Relaxed point defects in SrCe2O4 (Fd-3m)

Each is one defect in a periodic cell, named by the atoms that it adds and removes. Nearby atoms may have rearranged, and its site needn't be the most stable one. Unless it was free, the lattice is the bulk crystal's, which may come from another functional.

One Sr vacancy (Ce20O40Sr9, net moment 18 μB), relaxed in r2SCAN:
69
Lattice="-10.1943 0 0 5.0971 10.1943 5.0971 -5.0971 5.0971 -10.1943" pbc="T T T"
O -7.804 5.254 -10.04
O -10.036 5.251 -7.802
O -7.804 7.489 -7.8
Ce -7.633 5.095 -7.646
Ce -10.207 7.645 -7.644
Ce -12.73 10.199 -7.628
O -10.326 10.059 -7.489
O -5.394 4.785 -7.329
O -12.446 7.962 -7.333
Sr -11.514 3.862 -6.412
Sr -6.326 8.879 -6.411
O -5.229 12.878 -5.254
O -5.261 2.671 -5.238
O -7.514 4.941 -5.232
O -10.337 7.79 -5.228
O -2.385 10.053 -5.22
Ce -5.11 5.08 -5.093
Ce -2.547 7.646 -5.102
Ce -10.179 10.182 -5.099
Ce -7.632 12.738 -5.114
O -7.782 10.306 -4.956
O -2.714 5.245 -4.912
O -4.95 7.482 -4.908
O -10.029 12.557 -4.949
Sr -8.917 6.376 -3.815
Sr -3.826 11.461 -3.819
O -7.811 2.4 -2.734
O -4.961 5.239 -2.661
O -2.716 7.486 -2.675
O 0.167 10.321 -2.709
O -7.792 12.554 -2.712
Ce -10.208 2.566 -2.553
Ce -7.642 10.183 -2.565
Ce -2.564 5.095 -2.537
Ce -5.101 7.629 -2.538
Ce -0.001 12.747 -2.549
O -2.416 2.705 -2.414
O -10.358 4.974 -2.408
O -7.49 7.793 -2.377
O -5.253 10.023 -2.402
O -2.406 12.874 -2.404
Sr -1.274 8.92 -1.274
Sr -6.417 3.784 -1.233
O -0.297 2.861 -0.317
O -7.49 10.047 -0.172
O -2.406 4.966 -0.145
O -5.253 7.817 -0.147
Ce -5.11 0.001 -0.002
Ce -2.536 2.55 0.001
Ce -0.001 5.093 0
Ce -7.642 7.657 0.017
Ce -5.101 10.211 -0.011
Ce -2.564 12.745 -0.012
O -2.716 10.354 0.127
O -4.961 12.601 0.112
O -4.939 2.395 0.157
O -7.792 5.286 0.163
O 0.167 7.519 0.16
Sr -3.826 6.379 1.27
Sr 1.277 11.464 1.267
O 0.165 5.283 2.4
O 2.412 7.534 2.407
O -4.95 10.358 2.36
Ce 0.015 7.658 2.551
Ce -2.547 10.194 2.553
O -2.385 7.787 2.671
O -0.143 10.05 2.68
Sr 3.869 8.961 3.862
O -2.252 9.878 4.785
